Relaxed structures from a DFT study of B on Si's site next to interstitial Na in Si (Fd-3m)

They can include metastable forms and reference structures, such as a clean host or a free molecule. Learned potentials proposed many of the starting structures, and made any amorphous part.

A periodic cell (BNaSi255), relaxed in HSE06:
257
Lattice="-10.8781 10.8781 10.8781 10.8781 -10.8781 10.8781 10.8781 10.8781 -10.8781" pbc="T T T"
Si 9.518 9.518 -9.517
Si 10.878 8.159 -8.155
Si 9.521 6.802 -6.789
Si 6.817 9.517 -6.78
Si 12.236 9.517 -6.792
Si 9.515 12.235 -6.802
Si 6.798 14.953 -6.799
Si 5.445 5.442 -5.436
Si 10.885 5.47 -5.408
Si 13.594 8.146 -5.438
Si 8.189 8.166 -5.408
Si 10.865 10.875 -5.439
Si 8.156 13.594 -5.44
Si 5.439 16.305 -5.43
Si 4.083 4.083 -4.078
Si 9.521 4.089 -4.076
Si 6.808 6.802 -4.076
Si 4.08 9.518 -4.079
Si 6.795 12.235 -4.082
Si 4.078 14.95 -4.073
Si 12.225 6.849 -4.029
Si 9.568 9.507 -4.029
Si 5.451 2.732 -2.717
Si 10.878 2.723 -2.719
Si 16.311 2.721 -2.717
Si 2.72 5.44 -2.719
Si 13.594 5.44 -2.732
Si 8.189 5.47 -2.712
Si 5.442 8.159 -2.719
Si 8.158 10.875 -2.732
Si 5.44 13.592 -2.717
Si 2.719 16.315 -2.718
Si 11.021 8.302 -2.576
Si 4.086 1.367 -1.36
Si 9.518 1.361 -1.36
Si 14.954 1.36 -1.359
Si 20.391 1.362 -1.359
Si 1.36 4.078 -1.36
Si 6.817 4.098 -1.361
Si 12.236 4.086 -1.361
Si 17.664 4.089 -1.358
Si 4.08 6.799 -1.36
Si 9.568 6.849 -1.371
Si 14.923 6.815 -1.366
Si 1.36 9.521 -1.357
Si 6.805 9.517 -1.361
B 12.216 9.496 -1.382
Si 4.079 12.235 -1.359
Si 9.534 12.203 -1.366
Si 6.809 14.945 -1.358
Si 1.359 14.956 -1.358
Si 4.081 17.672 -1.359
Si 13.448 8.203 -0.149
Si 10.922 10.729 -0.149
Si 5.436 0 0
Si 10.875 0 0.001
Si 16.315 0 0
Si 2.719 2.718 0
Si 8.156 2.719 0
Si 13.593 2.722 -0.004
Si 19.029 2.725 0
Si 0.001 5.437 0
Si 5.438 5.437 0
Si 10.865 5.44 -0.003
Si 16.294 5.454 -0.004
Si 8.158 8.146 -0.003
Si 2.719 8.156 0.001
Si 0.001 10.882 0.004
Si 5.441 10.874 -0.004
Si 2.719 13.596 0
Si 8.174 13.574 -0.004
Si 0 16.318 0.001
Si 5.444 16.31 0
Si 12.231 6.815 1.326
Si 9.534 9.512 1.325
Si 4.075 -1.359 1.36
Si 9.513 -1.359 1.362
Si 14.964 -1.36 1.367
Si 1.36 1.357 1.36
Si 6.796 1.359 1.359
Si 12.238 1.36 1.357
Si 17.674 1.359 1.359
Si -1.354 4.072 1.359
Si 4.078 4.077 1.359
Si 9.515 4.077 1.357
Si 14.954 4.08 1.357
Si 1.36 6.794 1.362
Si 6.795 6.796 1.357
Si -1.358 9.518 1.36
Si 4.079 9.519 1.357
Si 1.358 12.245 1.367
Si 6.799 12.235 1.357
Si -1.359 14.961 1.364
Si 4.078 14.955 1.359
Si 1.359 17.677 1.361
Si 5.433 -2.717 2.721
Si 10.876 -2.718 2.72
Si 16.329 -2.717 2.732
Si 2.715 -0.004 2.722
Si 8.151 0 2.725
Si 13.597 0 2.718
Si 19.034 0 2.719
Si 0.002 2.714 2.722
Si 5.436 2.717 2.72
Si 10.88 2.721 2.714
Si 16.314 2.72 2.717
Si -2.712 5.427 2.72
Si 2.719 5.432 2.725
Si 8.156 5.437 2.716
Si 13.593 5.455 2.696
Si 0.001 8.157 2.72
Si 5.44 8.161 2.714
Si 10.872 8.153 2.706
Si -2.715 10.879 2.72
Si 2.719 10.878 2.718
Si 8.174 10.874 2.696
Si 0.002 13.61 2.732
Si 5.439 13.595 2.717
Si -2.717 16.32 2.726
Si 2.719 16.315 2.719
Si 9.515 -4.077 4.079
Si 14.961 -4.078 4.083
Si 6.786 -1.358 4.09
Si 12.239 -1.36 4.078
Si 4.076 1.357 4.08
Si 9.524 1.359 4.072
Si 14.956 1.359 4.077
Si 1.361 4.067 4.09
Si 6.798 4.079 4.075
Si 12.239 4.089 4.067
Si -1.358 6.796 4.079
Si 4.078 6.805 4.072
Si 9.517 6.798 4.075
Si 14.949 6.778 4.094
Si -4.071 9.524 4.089
Si 1.359 9.52 4.078
Si 6.809 9.52 4.067
Si 12.225 9.506 4.084
Si -1.359 12.242 4.083
Si 4.078 12.237 4.077
Si 9.497 12.23 4.094
Si -4.08 14.958 4.08
Si 1.358 14.976 4.098
Si 6.794 14.957 4.079
Si 4.075 17.674 4.077
Si 10.874 -5.434 5.444
Si 8.154 -2.719 5.44
Si 13.598 -2.719 5.44
Si 10.879 0 5.437
Si 16.316 -0.001 5.437
Si 8.167 2.72 5.427
Si 13.597 2.725 5.432
Si 0 5.434 5.44
Si 5.439 5.448 5.427
Si 10.878 5.44 5.435
Si -2.715 8.155 5.444
Si 2.719 8.16 5.437
Si 8.159 8.159 5.435
Si 13.596 8.157 5.443
Si -5.439 10.879 5.444
Si 0 10.879 5.44
Si 5.444 10.878 5.432
Si 10.876 10.877 5.443
Si -2.717 13.604 5.442
Si 2.719 13.597 5.437
Si 8.146 13.598 5.448
Si 5.435 16.316 5.438
Si 5.415 -0.004 5.455
Si 2.715 2.696 5.455
Si 9.515 -6.799 6.801
Si 6.793 -4.08 6.798
Si 12.238 -4.076 6.802
Si 4.044 -1.366 6.815
Si 9.52 -1.36 6.796
Si 1.353 1.325 6.815
Si 6.813 1.352 6.779
Si 12.238 1.362 6.794
Si -1.361 4.075 6.798
Si 4.071 4.094 6.779
Si 9.52 4.079 6.796
Si -4.08 6.796 6.801
Si 1.358 6.801 6.796
Si 6.798 6.801 6.796
Si 12.237 6.796 6.801
Si -6.8 9.518 6.801
Si -1.357 9.519 6.802
Si 4.081 9.519 6.794
Si 9.515 9.518 6.801
Si -4.076 12.242 6.801
Si 1.359 12.24 6.799
Si 6.791 12.237 6.805
Si 4.075 14.955 6.796
Si 5.479 2.761 8.103
Si 10.876 -8.158 8.16
Si 8.154 -5.438 8.159
Si 5.425 -2.725 8.154
Si 10.878 -2.717 8.161
Si 2.57 -0.149 8.203
Si 8.162 -0.001 8.157
Si 13.597 0.001 8.156
Si -0.006 2.706 8.154
Si 10.879 2.72 8.157
Si -2.719 5.435 8.159
Si 2.718 5.443 8.157
Si 8.163 5.444 8.155
Si -5.439 8.157 8.16
Si 0.002 8.159 8.161
Si 5.439 8.16 8.157
Si 10.88 8.161 8.159
Si -8.155 10.883 8.16
Si -2.719 10.879 8.159
Si 2.72 10.878 8.156
Si 8.156 10.878 8.16
Si 4.11 1.391 9.395
Si 9.52 -4.082 9.518
Si 6.803 -1.372 9.506
Si 9.52 1.36 9.518
Si 1.347 4.084 9.506
Si 6.808 4.088 9.524
Si -1.363 6.801 9.518
Si 4.079 6.801 9.518
Si 9.521 6.802 9.519
Si -9.516 9.521 9.519
Si -4.081 9.52 9.518
Si 1.362 9.519 9.521
Si 6.797 9.518 9.52
Si 10.875 -10.877 10.879
Si 8.162 -2.722 10.877
Na 2.694 -0.025 10.853
Si 5.464 -0.007 10.871
Si 2.712 2.744 10.871
Si 8.163 2.72 10.88
Si -0.002 5.443 10.877
Si 5.439 5.444 10.879
Si -8.158 8.156 10.879
Si -2.723 8.16 10.878
Si 2.723 8.16 10.883
Si 8.159 8.159 10.879
Si 6.813 -4.1 12.23
Si 6.802 1.361 12.239
Si -1.381 4.094 12.23
Si 4.08 4.083 12.239
Si -4.087 6.805 12.237
Si 1.358 6.801 12.238
Si 6.802 6.8 12.242
Si 4.11 -1.483 12.27
Si 1.236 1.391 12.269
Si 5.48 -2.776 13.639
Si 2.712 -0.007 13.623
Si 5.437 2.719 13.597
Si -0.056 2.76 13.639
Si -2.732 5.448 13.599
Si 2.72 5.444 13.598
Si 4.08 1.361 14.962
Si 1.364 4.088 14.967
Si 2.72 2.72 16.322
Si 1.358 1.36 17.679

A periodic cell (BNaSi255), relaxed in DD-r2SCAN (8.5% exact exchange):
257
Lattice="-10.8755 10.8755 10.8755 10.8755 -10.8755 10.8755 10.8755 10.8755 -10.8755" pbc="T T T"
Si 9.515 9.515 -9.515
Si 10.874 8.156 -8.154
Si 9.517 6.8 -6.788
Si 6.814 9.514 -6.779
Si 12.232 9.514 -6.791
Si 9.511 12.231 -6.8
Si 5.442 5.44 -5.435
Si 10.881 5.467 -5.407
Si 13.59 8.144 -5.438
Si 8.185 8.163 -5.407
Si 10.862 10.872 -5.438
Si 8.154 13.59 -5.439
Si 5.437 16.301 -5.429
Si 4.081 4.081 -4.076
Si 9.517 4.087 -4.075
Si 6.805 6.8 -4.075
Si 4.078 9.515 -4.078
Si 6.793 12.231 -4.081
Si 4.076 14.946 -4.073
Si 12.222 6.846 -4.029
Si 9.564 9.504 -4.029
Si 5.448 2.73 -2.716
Si 10.874 2.721 -2.719
Si 16.306 2.72 -2.717
Si 2.718 5.438 -2.718
Si 13.59 5.437 -2.731
Si 8.185 5.468 -2.712
Si 5.439 8.156 -2.719
Si 8.155 10.872 -2.731
Si 5.438 13.588 -2.717
Si 2.717 16.31 -2.717
Si 11.015 8.297 -2.578
Si 4.084 1.366 -1.36
Si 9.515 1.36 -1.36
Si 14.949 1.359 -1.358
Si 20.385 1.361 -1.358
Si 1.359 4.077 -1.36
Si 6.814 4.096 -1.361
Si 12.232 4.084 -1.361
Si 17.659 4.087 -1.358
Si 4.078 6.797 -1.36
Si 9.564 6.846 -1.371
Si 14.919 6.812 -1.366
Si 1.359 9.518 -1.357
Si 6.802 9.514 -1.361
B 12.21 9.492 -1.383
Si 4.077 12.231 -1.359
Si 9.53 12.201 -1.366
Si 6.805 14.941 -1.358
Si 1.358 14.952 -1.358
Si 4.079 17.668 -1.358
Si 13.446 8.198 -0.147
Si 10.916 10.728 -0.147
Si 5.434 -0.001 0.001
Si 10.872 0 0.001
Si 16.31 0 0
Si 21.747 0 0
Si 2.717 2.717 0.001
Si 8.153 2.717 0
Si 13.589 2.721 -0.004
Si 19.023 2.723 0
Si 0 5.435 0
Si 5.435 5.435 0
Si 10.862 5.437 -0.003
Si 16.289 5.452 -0.004
Si 8.155 8.144 -0.003
Si 2.718 8.154 0.001
Si 0 10.879 0.004
Si 5.439 10.871 -0.004
Si 2.718 13.592 0
Si 8.17 13.571 -0.004
Si -0.001 16.313 0.001
Si 5.441 16.306 0
Si 2.718 19.029 0
Si 12.227 6.812 1.326
Si 9.53 9.51 1.326
Si 4.073 -1.359 1.36
Si 9.51 -1.359 1.362
Si 14.959 -1.361 1.367
Si 1.359 1.356 1.36
Si 6.793 1.358 1.359
Si 12.234 1.359 1.356
Si 17.669 1.358 1.359
Si -1.355 4.07 1.359
Si 4.076 4.075 1.359
Si 9.511 4.075 1.356
Si 14.95 4.078 1.357
Si 1.359 6.792 1.362
Si 6.793 6.794 1.356
Si -1.359 9.515 1.359
Si 4.077 9.517 1.356
Si 1.357 12.242 1.367
Si 6.796 12.232 1.357
Si -1.359 14.957 1.364
Si 4.076 14.951 1.359
Si 1.357 17.672 1.361
Si 5.43 -2.717 2.721
Si 10.872 -2.718 2.719
Si 16.324 -2.717 2.731
Si 2.713 -0.004 2.721
Si 8.148 -0.001 2.724
Si 13.592 0 2.717
Si 19.028 -0.001 2.718
Si 0.001 2.713 2.721
Si 5.434 2.716 2.719
Si 10.876 2.72 2.713
Si 16.309 2.719 2.717
Si -2.712 5.426 2.72
Si 2.717 5.43 2.724
Si 8.153 5.436 2.716
Si 13.589 5.452 2.697
Si 0 8.154 2.719
Si 5.438 8.159 2.713
Si 10.869 8.151 2.705
Si -2.715 10.876 2.72
Si 2.718 10.875 2.717
Si 8.17 10.871 2.696
Si 0.001 13.606 2.731
Si 5.437 13.591 2.716
Si -2.718 16.316 2.725
Si 2.717 16.31 2.718
Si 9.511 -4.077 4.078
Si 14.957 -4.077 4.082
Si 6.783 -1.358 4.088
Si 12.235 -1.36 4.077
Si 4.074 1.356 4.079
Si 9.52 1.358 4.071
Si 14.951 1.358 4.076
Si 1.359 4.066 4.088
Si 6.795 4.077 4.074
Si 12.235 4.088 4.066
Si 17.671 4.074 4.078
Si -1.359 6.794 4.078
Si 4.076 6.803 4.071
Si 9.514 6.796 4.074
Si 14.945 6.776 4.093
Si -4.071 9.521 4.088
Si 1.358 9.517 4.077
Si 6.805 9.517 4.066
Si 12.221 9.503 4.083
Si -1.359 12.239 4.082
Si 4.076 12.234 4.076
Si 9.494 12.227 4.093
Si -4.08 14.954 4.079
Si 1.356 14.972 4.097
Si 6.791 14.953 4.078
Si 4.073 17.669 4.076
Si 10.87 -5.433 5.443
Si 8.15 -2.719 5.439
Si 13.593 -2.719 5.439
Si 10.875 0 5.436
Si 16.311 -0.001 5.435
Si 8.164 2.719 5.426
Si 13.592 2.723 5.431
Si -0.001 5.433 5.439
Si 5.437 5.446 5.426
Si 10.874 5.439 5.433
Si -2.715 8.152 5.443
Si 2.717 8.157 5.435
Si 8.156 8.157 5.433
Si 13.592 8.154 5.442
Si -5.439 10.876 5.443
Si -0.001 10.876 5.439
Si 5.441 10.875 5.431
Si 10.872 10.874 5.442
Si -2.717 13.6 5.441
Si 2.717 13.593 5.436
Si 8.143 13.595 5.446
Si 5.433 16.311 5.436
Si 5.414 -0.005 5.453
Si 2.713 2.696 5.453
Si 9.511 -6.798 6.799
Si 6.791 -4.08 6.797
Si 12.234 -4.076 6.8
Si 4.043 -1.366 6.812
Si 9.516 -1.361 6.794
Si 1.352 1.325 6.813
Si 6.81 1.351 6.777
Si 12.234 1.361 6.793
Si -1.362 4.073 6.797
Si 4.069 4.092 6.777
Si 9.517 4.078 6.794
Si -4.08 6.793 6.799
Si 1.357 6.799 6.794
Si 6.795 6.799 6.794
Si 12.233 6.794 6.799
Si -6.799 9.515 6.8
Si -1.358 9.516 6.8
Si 4.079 9.517 6.793
Si 9.512 9.515 6.799
Si -4.076 12.239 6.799
Si 1.357 12.236 6.798
Si 6.788 12.234 6.803
Si 4.073 14.95 6.794
Si 5.477 2.759 8.101
Si 10.872 -8.157 8.158
Si 8.151 -5.437 8.157
Si 5.423 -2.725 8.152
Si 10.874 -2.717 8.159
Si 2.57 -0.148 8.199
Si 8.159 -0.002 8.155
Si 13.593 0 8.154
Si -0.007 2.705 8.151
Si 10.875 2.719 8.155
Si -2.719 5.433 8.157
Si 2.716 5.441 8.155
Si 8.16 5.443 8.153
Si -5.439 8.154 8.158
Si 0.001 8.156 8.159
Si 5.436 8.157 8.155
Si 10.876 8.159 8.157
Si -8.154 10.879 8.159
Si -2.72 10.876 8.158
Si 2.718 10.875 8.155
Si 8.153 10.875 8.158
Si 4.11 1.392 9.394
Si 9.516 -4.082 9.515
Si 6.8 -1.372 9.504
Si 9.517 1.359 9.515
Si 1.346 4.083 9.504
Si 6.805 4.087 9.521
Si -1.364 6.799 9.516
Si 4.077 6.799 9.515
Si 9.517 6.8 9.517
Si -9.515 9.518 9.517
Si -4.081 9.517 9.516
Si 1.36 9.516 9.519
Si 6.794 9.515 9.517
Na 2.692 -0.026 10.85
Si 8.159 -2.722 10.875
Si 5.462 -0.008 10.869
Si 2.71 2.744 10.869
Si 8.16 2.719 10.877
Si -0.004 5.441 10.874
Si 5.437 5.442 10.877
Si -2.723 8.157 10.876
Si 2.721 8.158 10.88
Si 8.156 8.157 10.876
Si 6.81 -4.099 12.228
Si 6.8 1.36 12.236
Si -1.381 4.092 12.228
Si 4.078 4.082 12.236
Si -4.087 6.802 12.234
Si 1.357 6.799 12.235
Si 6.799 6.798 12.239
Si 4.11 -1.482 12.268
Si 1.236 1.392 12.268
Si 5.477 -2.775 13.635
Si 2.71 -0.008 13.621
Si 5.435 2.717 13.594
Si -0.057 2.759 13.635
Si -2.732 5.446 13.595
Si 2.718 5.443 13.595
Si 4.078 1.36 14.959
Si 1.363 4.087 14.963
Si 2.718 2.719 16.319
Si 1.357 1.359 17.675

A periodic cell (BNaSi255), relaxed in r2SCAN:
257
Lattice="-10.8885 10.8885 10.8885 10.8885 -10.8885 10.8885 10.8885 10.8885 -10.8885" pbc="T T T"
Si 9.526 9.526 -9.526
Si 10.887 8.166 -8.163
Si 9.529 6.808 -6.796
Si 6.822 9.525 -6.787
Si 12.246 9.525 -6.799
Si 9.523 12.246 -6.808
Si 5.449 5.447 -5.441
Si 10.894 5.474 -5.414
Si 8.195 8.173 -5.414
Si 13.606 8.153 -5.444
Si 10.874 10.885 -5.444
Si 8.163 13.607 -5.446
Si 5.444 16.32 -5.435
Si 4.086 4.086 -4.081
Si 9.529 4.092 -4.08
Si 6.813 6.808 -4.08
Si 4.083 9.526 -4.083
Si 6.801 12.246 -4.086
Si 4.081 14.964 -4.077
Si 12.237 6.854 -4.034
Si 9.575 9.515 -4.034
Si 5.454 2.734 -2.719
Si 10.887 2.725 -2.722
Si 16.325 2.723 -2.72
Si 2.721 5.445 -2.721
Si 13.606 5.443 -2.735
Si 8.195 5.474 -2.715
Si 5.446 8.166 -2.722
Si 8.165 10.885 -2.735
Si 5.444 13.605 -2.72
Si 2.721 16.33 -2.721
Si 11.028 8.307 -2.581
Si 4.089 1.368 -1.361
Si 9.526 1.362 -1.361
Si 14.967 1.361 -1.36
Si 20.41 1.363 -1.36
Si 1.361 4.082 -1.361
Si 6.822 4.101 -1.362
Si 12.246 4.089 -1.363
Si 17.68 4.092 -1.359
Si 4.083 6.805 -1.362
Si 14.937 6.819 -1.367
Si 9.575 6.854 -1.372
Si 1.36 9.53 -1.358
Si 6.81 9.525 -1.363
B 12.224 9.503 -1.385
Si 4.082 12.246 -1.36
Si 9.541 12.215 -1.368
Si 1.359 14.97 -1.36
Si 6.813 14.959 -1.359
Si 4.084 17.689 -1.36
Si 13.462 8.207 -0.147
Si 10.928 10.74 -0.148
Si 5.441 -0.001 0.001
Si 10.885 0 0.001
Si 16.329 0 0
Si 21.773 0 0
Si 2.72 2.72 0.001
Si 8.162 2.721 0
Si 13.605 2.724 -0.004
Si 19.046 2.726 0
Si 0 5.441 0
Si 5.442 5.441 0
Si 10.874 5.444 -0.003
Si 16.309 5.458 -0.004
Si 2.721 8.164 0.001
Si 8.165 8.153 -0.003
Si 0 10.892 0.004
Si 5.445 10.884 -0.004
Si 2.721 13.608 0
Si 8.18 13.588 -0.004
Si -0.001 16.333 0.001
Si 5.448 16.325 0
Si 2.721 19.052 0
Si 12.242 6.82 1.328
Si 9.541 9.521 1.327
Si 4.078 -1.361 1.362
Si 9.521 -1.36 1.364
Si 14.977 -1.362 1.368
Si 1.36 1.357 1.362
Si 6.801 1.36 1.361
Si 12.249 1.361 1.358
Si 17.69 1.36 1.36
Si -1.357 4.075 1.36
Si 4.081 4.08 1.361
Si 9.522 4.08 1.358
Si 14.967 4.083 1.359
Si 1.361 6.8 1.363
Si 6.801 6.802 1.358
Si -1.36 9.526 1.361
Si 4.082 9.528 1.358
Si 6.804 12.246 1.358
Si 1.359 12.256 1.368
Si -1.361 14.975 1.366
Si 4.081 14.969 1.36
Si 1.359 17.693 1.363
Si 5.437 -2.72 2.724
Si 10.885 -2.721 2.723
Si 16.343 -2.72 2.734
Si 2.717 -0.004 2.725
Si 8.157 -0.001 2.727
Si 13.609 0 2.72
Si 19.051 -0.001 2.721
Si 0.001 2.716 2.724
Si 5.44 2.719 2.723
Si 10.889 2.723 2.717
Si 16.329 2.722 2.72
Si -2.715 5.432 2.723
Si 2.72 5.437 2.727
Si 8.163 5.442 2.719
Si 13.605 5.459 2.7
Si 0 8.164 2.722
Si 5.444 8.168 2.716
Si 10.882 8.161 2.709
Si -2.718 10.889 2.723
Si 2.721 10.888 2.72
Si 8.18 10.884 2.7
Si 0.001 13.622 2.734
Si 5.443 13.608 2.72
Si -2.721 16.335 2.728
Si 2.72 16.33 2.721
Si 9.523 -4.081 4.083
Si 14.974 -4.082 4.087
Si 6.792 -1.36 4.093
Si 12.249 -1.362 4.082
Si 4.079 1.358 4.084
Si 9.532 1.36 4.076
Si 14.969 1.36 4.081
Si 1.361 4.071 4.093
Si 6.803 4.082 4.079
Si 12.25 4.092 4.071
Si 17.692 4.078 4.083
Si -1.361 6.802 4.083
Si 4.081 6.811 4.076
Si 9.525 6.804 4.079
Si 14.963 6.784 4.098
Si -4.075 9.532 4.093
Si 1.359 9.528 4.082
Si 6.813 9.529 4.071
Si 12.236 9.514 4.088
Si 4.081 12.248 4.081
Si 9.505 12.242 4.098
Si -1.361 12.253 4.087
Si -4.085 14.971 4.084
Si 1.358 14.99 4.102
Si 6.799 14.971 4.083
Si 4.078 17.69 4.08
Si 10.883 -5.439 5.45
Si 8.16 -2.722 5.446
Si 13.61 -2.722 5.445
Si 10.888 0 5.442
Si 16.33 -0.001 5.442
Si 8.173 2.723 5.433
Si 13.609 2.726 5.437
Si -0.001 5.439 5.445
Si 10.887 5.445 5.44
Si 5.443 5.452 5.433
Si -2.718 8.162 5.45
Si 2.721 8.167 5.442
Si 8.166 8.166 5.44
Si 13.608 8.164 5.449
Si -5.445 10.889 5.45
Si -0.001 10.888 5.445
Si 5.448 10.888 5.437
Si 10.885 10.887 5.448
Si -2.721 13.616 5.447
Si 2.72 13.609 5.442
Si 5.439 16.33 5.443
Si 5.42 -0.005 5.459
Si 2.716 2.699 5.459
Si 8.153 13.611 5.453
Si 9.523 -6.806 6.808
Si 6.799 -4.084 6.805
Si 12.248 -4.081 6.809
Si 4.048 -1.368 6.82
Si 9.528 -1.362 6.802
Si 1.353 1.327 6.82
Si 6.818 1.353 6.785
Si 12.249 1.363 6.801
Si -1.363 4.078 6.805
Si 4.074 4.097 6.785
Si 9.528 4.083 6.802
Si -4.085 6.802 6.808
Si 1.359 6.807 6.802
Si 6.803 6.807 6.802
Si 12.247 6.802 6.807
Si -6.807 9.526 6.808
Si -1.36 9.527 6.808
Si 4.084 9.528 6.801
Si 9.523 9.526 6.807
Si 6.796 12.248 6.811
Si -4.081 12.253 6.807
Si 1.359 12.251 6.806
Si 4.078 14.968 6.802
Si 5.484 2.763 8.111
Si 10.885 -8.167 8.168
Si 8.16 -5.444 8.167
Si 5.429 -2.728 8.161
Si 10.887 -2.72 8.169
Si 2.573 -0.148 8.208
Si 8.169 -0.002 8.164
Si 13.609 0 8.164
Si -0.007 2.708 8.161
Si 10.888 2.722 8.165
Si -2.722 5.439 8.167
Si 2.719 5.448 8.164
Si 8.17 5.449 8.162
Si -5.446 8.164 8.168
Si 0.001 8.166 8.169
Si 5.443 8.167 8.165
Si 10.889 8.169 8.166
Si -8.164 10.892 8.168
Si -2.723 10.889 8.167
Si 2.721 10.888 8.164
Si 8.162 10.888 8.168
Si 4.115 1.394 9.404
Si 9.528 -4.087 9.527
Si 6.809 -1.374 9.515
Si 9.528 1.361 9.527
Si 1.347 4.088 9.515
Si 6.813 4.092 9.533
Si -1.366 6.807 9.527
Si 4.081 6.807 9.527
Si 9.529 6.808 9.528
Si -9.526 9.53 9.528
Si -4.086 9.528 9.527
Si 1.362 9.528 9.53
Si 6.802 9.527 9.529
Si 8.169 -2.725 10.887
Na 2.695 -0.026 10.863
Si 5.469 -0.008 10.882
Si 2.714 2.748 10.882
Si 8.17 2.722 10.89
Si -0.004 5.448 10.887
Si 5.444 5.449 10.89
Si -2.726 8.167 10.889
Si 2.725 8.168 10.893
Si 8.165 8.167 10.889
Si 6.818 -4.104 12.242
Si -1.383 4.098 12.242
Si -4.092 6.811 12.249
Si 1.358 6.807 12.25
Si 4.115 -1.485 12.283
Si 1.236 1.394 12.283
Si 6.808 1.362 12.251
Si 4.083 4.087 12.251
Si 6.807 6.807 12.254
Si 2.714 -0.008 13.637
Si 5.442 2.721 13.61
Si 2.722 5.449 13.612
Si -2.735 5.452 13.612
Si 5.484 -2.779 13.652
Si -0.057 2.763 13.652
Si 4.083 1.362 14.977
Si 1.364 4.093 14.982
Si 2.722 2.723 16.338
Si 1.359 1.361 17.696
